Relaxed structures: P63/mmc Nb2GaC(0001) on P63/mmc Hf(0001)

1 cell of Nb2GaC(0001) on 1 of Hf(0001), with [1-210] along [11-20]; the film is strained by +1.8% and +1.8% in the plane and −1.7% along its normal. The learned potential PET-MAD placed the film on the substrate, for up to three pairs of terminations. DFT then relaxed up to 6 Å on each side of the interface, with the rest of the substrate held and the rest of the film rigid, and the same atoms of each slab alone.

The strained slab of P63/mmc Nb2GaC(0001) alone (2 C, 2 Ga and 4 Nb atoms), relaxed in r2SCAN+rVV10:
8
Lattice="3.1827 0 0 -1.5914 2.7563 0 0 0 25.6" pbc="T T F"
Nb 0.006 1.834 7.249
C -1.581 2.75 8.356
Nb 1.605 0.911 9.578
Ga 0.011 1.832 11.727
Nb 1.601 0.911 13.857
C -1.582 2.747 15.054
Nb 0.01 1.829 16.255
Ga 1.608 0.913 18.334

The interface (2 C, 2 Ga, 5 Hf and 4 Nb atoms), relaxed in r2SCAN+rVV10:
13
Lattice="3.1827 0 0 -1.5914 2.7563 0 0 0 38.4" pbc="T T F"
Hf 1.588 0.919 7.534
Hf -0.001 1.836 9.955
Hf 1.591 0.919 12.518
Hf 0.001 1.839 15.038
Hf 1.597 0.919 17.488
Ga 0.006 0.001 19.76
Nb 1.602 0.919 21.927
C 0.013 1.836 23.112
Nb -1.573 2.752 24.323
Ga 1.607 0.915 26.445
Nb -1.571 2.755 28.587
C 0.019 1.835 29.754
Nb 1.611 0.916 30.904

The strained slab of P63/mmc Nb2GaC(0001) alone (2 C, 2 Ga and 4 Nb atoms), relaxed in r2SCAN+rVV10:
8
Lattice="3.1827 0 0 -1.5914 2.7563 0 0 0 25.6" pbc="T T F"
Ga 0.017 0 7.235
Nb 1.603 0.921 9.373
C 0.009 1.841 10.569
Nb 0.008 0.004 11.761
Ga 1.604 0.918 13.875
Nb 0.017 0.002 16.017
C 0.016 1.838 17.184
Nb 1.608 0.919 18.334
